Relaxed structures from a DFT study of interstitial F in amorphous In-Ga oxide (In:Ga = 3:1)

They can include metastable forms and reference structures, such as a clean host or a free molecule. Learned potentials proposed many of the starting structures, and made any amorphous part.

A periodic cell (FGa18In54O108, charge -1), relaxed in r2SCAN:
181
Lattice="13.2457 0 0 0 13.2457 0 0 0 13.2457" pbc="T T T"
O 5.623 11.805 0.023
O 10.061 4.98 0.125
In 3.676 8.295 0.096
O 1.931 11.316 0.323
In 13.115 11.331 0.275
O 6.579 1.169 0.398
Ga 7.208 8.445 0.428
O 3.551 0.214 0.521
In 12.124 5.031 0.547
In 12.893 1.721 0.711
O 11.493 10.028 0.737
O 6.513 3.776 1.034
O 3.531 6.143 0.972
O 3.694 3.27 1.126
In 8.145 5.169 1.081
O 11.871 13.139 1.086
In 9.73 0.408 1.26
O 9.081 2.445 1.437
O 1.013 5.117 1.48
In 12.267 8.194 1.691
In 5.334 13.113 1.678
In 9.373 10.134 1.828
O 8.576 12.083 1.883
O 1.19 1.192 2.004
Ga 7.266 2.309 2.005
O 12.218 3.352 1.987
O 1.059 8.51 1.955
In 2.173 12.55 1.993
In 4.849 4.906 2.111
O 3.959 8.795 2.082
O 7.428 9.056 2.127
O 11.84 6.206 2.309
O 6.642 6.034 2.461
O 0.314 11.504 2.521
In 2.123 6.835 2.577
In 2.883 2.293 2.728
O 10.357 8.417 2.781
O 9.385 4.95 2.957
O 5.667 11.52 3.01
O 6.681 0.856 3.066
Ga 0.203 4.39 3.143
O 3.629 0.43 3.233
In 10.412 3.029 3.224
Ga 4.476 10.151 3.151
In 11.965 12.651 3.231
O 10.41 0.885 3.335
Ga 10.338 6.536 3.398
O 10.644 11.045 3.515
O 2.92 11.136 3.554
O 7.233 3.27 3.715
O 4.405 3.424 3.72
O 3.673 5.961 3.702
In 1.122 9.904 3.694
In 7.551 12.177 3.741
O 1.607 3.286 3.993
In 7.002 8.415 4.007
O 0.883 5.865 4.057
O 12.645 8.689 4.106
In 7.55 5.259 4.201
O 8.67 7.145 4.329
Ga 11.013 9.452 4.308
O 12.325 3.551 4.432
O 7.927 10.249 4.589
O 5.115 9.289 4.73
In 5.723 2.182 4.752
O 2.086 8.416 4.867
O 12.579 0.368 4.971
In 3.415 12.666 5.102
In 3.04 4.404 5.213
O 11.102 6.291 5.164
O 6.058 6.798 5.228
In 3.959 7.446 5.169
O 9.857 2.93 5.318
In 0.461 2.136 5.422
O 5.345 0.218 5.477
In 0.112 7.094 5.476
O 0.849 10.944 5.623
O 8.532 12.821 5.607
In 10.459 0.881 5.901
O 10.334 9.203 5.981
O 1.989 0.693 6.094
In 11.503 4.312 6.114
O 8.117 5.324 6.295
In 9.491 7.223 6.268
O 4.361 3.154 6.399
O 2.825 6.079 6.403
In 8.794 10.704 6.399
O 6.837 2.385 6.61
O 3.476 11.227 6.633
In 0.09 12.525 6.661
In 6.873 0.156 6.838
O 1.611 3.391 6.765
In 1.945 9.554 6.793
O 12.124 2.16 6.902
Ga 6.73 6.453 6.944
In 5.189 10.013 6.882
O 11.186 12.349 6.926
O 0.219 8.412 7.044
In 8.675 3.351 7.073
O 12.97 5.58 7.085
O 3.864 8.426 7.14
O 6.829 11.165 7.307
O 7.666 7.992 7.353
In 3.014 1.988 7.656
Ga 5.802 3.62 7.737
O 9.453 1.482 7.779
O 5.463 5.491 7.8
O 10.436 4.294 7.892
Ga 0.999 4.574 8.046
O 10.291 7.368 8.191
In 3.629 6.578 8.289
In 11.879 8.743 8.26
O 4.156 0.404 8.426
O 9.438 10.389 8.358
Ga 10.733 11.683 8.592
O 0.941 12.617 8.559
In 3.111 11.938 8.716
In 11.26 2.382 8.823
O 7.501 3.868 8.758
O 6.878 0.172 8.853
O 4.841 2.782 9.024
O 2.11 10.038 8.966
O 4.715 10.437 9.046
O 12.177 10.612 9.002
O 2.467 5.058 9.063
In 11.513 5.731 9.053
O 12.91 4.139 9.301
In 8.63 8.348 9.28
O 2.045 2.318 9.576
In 6.504 11.401 9.593
O 12.518 7.395 9.733
O 10.361 13.053 9.739
In 8.559 0.974 9.845
O 4.709 7.626 9.765
Ga 5.242 1.094 9.897
F 2.149 7.716 9.854
Ga 3.594 9.124 9.979
O 9.634 2.73 10.24
Ga 8.445 4.605 10.162
O 7.824 6.521 10.192
In 0.602 10.918 10.232
In 0.975 0.648 10.35
O 12.41 1.633 10.333
In 3.565 3.82 10.371
O 7.493 9.725 10.364
O 10.172 5.293 10.573
O 2.295 12.246 10.736
O 5.15 12.659 10.839
O 6.852 1.486 11.018
O 9.983 8.582 10.99
In 5.984 6.697 11.127
In 0.258 3.45 11.188
O 7.882 12.246 11.228
O 5.175 4.814 11.378
In 0.367 7.467 11.433
Ga 11.061 12.896 11.449
O 4.391 2.09 11.463
Ga 8.661 10.568 11.568
O 12.846 12.394 11.609
O 13.139 9.6 11.715
O 3.531 9.697 11.73
O 10.44 11.102 11.7
O 7.999 4.074 11.934
O 2.263 4.007 12.023
In 9.844 6.732 12.032
O 0.087 5.434 12.108
Ga 11.278 9.413 12.112
Ga 6.519 13.105 12.203
O 1.026 1.617 12.323
In 9.886 3.041 12.321
In 6.162 3.082 12.272
In 3.671 11.752 12.305
O 10.011 0.828 12.452
O 2.025 7.242 12.582
O 11.964 3.116 12.654
O 5.689 7.975 12.762
In 2.945 2.04 12.912
O 11.685 7.593 12.876
Ga 2.052 5.455 13.156
O 8.15 6.918 13.223
O 8.499 9.714 13.168

A periodic cell (FGa18In54O108, charge -1), relaxed in HSE06:
181
Lattice="13.2457 0 0 0 13.2457 0 0 0 13.2457" pbc="T T T"
O 8.202 6.899 0.012
O 5.588 11.812 0.014
O 10.069 4.944 0.107
In 3.696 8.277 0.098
O 1.897 11.355 0.32
In 13.094 11.364 0.288
O 6.569 1.155 0.381
Ga 7.22 8.402 0.438
O 3.543 0.219 0.527
In 12.118 5.003 0.574
In 12.907 1.719 0.707
O 11.509 10.033 0.722
O 6.521 3.756 1.011
O 3.527 6.128 0.981
O 3.678 3.262 1.14
In 8.155 5.136 1.074
O 11.886 13.152 1.108
In 9.746 0.41 1.285
O 9.076 2.424 1.472
O 1.02 5.097 1.505
In 12.259 8.204 1.679
In 5.325 13.115 1.662
In 9.356 10.131 1.824
O 8.593 12.086 1.895
O 1.2 1.203 1.99
Ga 7.26 2.304 2.006
O 12.223 3.344 1.999
O 1.037 8.491 1.998
In 2.163 12.556 1.999
In 4.842 4.896 2.11
O 3.962 8.828 2.054
O 7.433 9.025 2.132
O 11.814 6.231 2.277
O 6.642 5.984 2.445
O 0.319 11.513 2.543
In 2.101 6.809 2.572
In 2.881 2.289 2.736
O 10.36 8.433 2.77
O 9.395 4.944 2.948
O 5.66 11.532 2.995
O 6.661 0.856 3.054
Ga 4.469 10.164 3.146
O 3.603 0.429 3.238
In 10.42 3.021 3.23
Ga 0.222 4.369 3.162
O 10.434 0.886 3.344
In 11.975 12.655 3.251
Ga 10.333 6.543 3.391
O 10.657 11.052 3.486
O 2.912 11.142 3.561
O 7.218 3.273 3.714
O 4.403 3.422 3.724
O 3.66 5.967 3.696
In 1.116 9.905 3.709
In 7.538 12.186 3.728
O 1.621 3.282 4.013
In 7.008 8.432 4.021
O 0.856 5.874 4.056
O 12.635 8.709 4.137
In 7.566 5.259 4.179
O 8.671 7.145 4.323
Ga 11.001 9.469 4.295
O 12.336 3.543 4.441
O 7.897 10.268 4.576
O 5.105 9.295 4.72
In 5.728 2.196 4.76
O 2.081 8.427 4.883
O 12.6 0.377 4.981
In 3.955 7.457 5.15
In 3.408 12.678 5.103
In 3.065 4.397 5.216
O 11.098 6.292 5.157
O 6.066 6.824 5.217
O 9.875 2.923 5.317
In 0.472 2.144 5.447
O 5.325 0.247 5.484
In 0.091 7.108 5.467
O 0.841 10.939 5.644
O 8.509 12.813 5.606
In 10.482 0.895 5.915
O 10.272 9.225 5.936
O 1.994 0.7 6.105
In 11.518 4.319 6.109
O 8.125 5.307 6.26
In 9.513 7.247 6.259
O 4.376 3.154 6.404
O 2.885 6.07 6.387
In 8.745 10.7 6.39
O 6.849 2.382 6.614
O 3.455 11.245 6.637
In 0.105 12.529 6.665
In 6.856 0.147 6.826
O 1.63 3.397 6.777
In 1.935 9.553 6.797
O 12.134 2.183 6.904
Ga 6.757 6.442 6.912
In 5.143 10.028 6.878
O 11.22 12.395 6.947
In 8.688 3.354 7.059
O 12.984 5.577 7.071
O 0.226 8.397 7.053
O 3.853 8.432 7.132
O 6.786 11.151 7.29
O 7.712 7.953 7.358
In 3.032 1.993 7.654
Ga 5.821 3.615 7.742
O 9.474 1.498 7.773
O 5.497 5.489 7.786
O 10.453 4.294 7.878
Ga 1.014 4.588 8.05
O 10.332 7.393 8.179
In 3.673 6.566 8.259
In 11.953 8.709 8.336
O 9.402 10.431 8.331
O 4.143 0.404 8.439
Ga 10.721 11.682 8.575
O 0.935 12.622 8.568
O 7.528 3.876 8.745
In 3.1 11.941 8.725
O 6.895 0.146 8.833
In 11.268 2.386 8.815
O 4.855 2.782 9.026
O 2.498 5.075 9.048
O 2.092 10.052 8.968
O 12.155 10.603 9.008
In 11.504 5.719 9.05
O 4.695 10.443 9.052
O 12.938 4.181 9.319
In 8.649 8.338 9.279
O 2.076 2.318 9.565
In 6.493 11.395 9.586
O 10.344 13.04 9.748
In 8.556 0.983 9.811
O 12.533 7.339 9.769
O 4.671 7.625 9.762
Ga 5.234 1.091 9.899
F 2.118 7.751 9.926
Ga 3.565 9.132 9.991
O 9.66 2.702 10.234
Ga 8.421 4.636 10.163
O 7.794 6.529 10.188
In 0.582 10.946 10.231
In 0.989 0.67 10.342
O 12.456 1.68 10.299
O 7.502 9.723 10.334
In 3.567 3.818 10.366
O 10.146 5.311 10.556
O 2.278 12.252 10.741
O 5.141 12.658 10.831
O 6.851 1.477 10.991
O 9.984 8.554 10.989
In 5.954 6.693 11.099
In 0.259 3.464 11.198
O 7.854 12.224 11.236
O 5.191 4.802 11.349
O 4.397 2.1 11.469
In 0.371 7.468 11.469
Ga 11.015 12.858 11.461
Ga 8.626 10.555 11.576
O 12.809 12.396 11.615
O 13.124 9.593 11.672
O 3.55 9.695 11.748
O 10.406 11.078 11.705
O 8.012 4.045 11.915
O 2.267 4.018 12.014
In 9.87 6.72 12.047
Ga 11.278 9.412 12.1
O 0.092 5.43 12.16
Ga 6.502 13.097 12.194
O 1.041 1.631 12.317
In 9.904 3.023 12.291
In 6.177 3.069 12.252
In 3.65 11.751 12.311
O 10.023 0.819 12.482
O 2.011 7.247 12.635
O 11.973 3.101 12.66
O 5.705 7.926 12.763
In 2.954 2.045 12.914
O 11.687 7.606 12.871
Ga 2.039 5.448 13.168
O 8.48 9.699 13.174
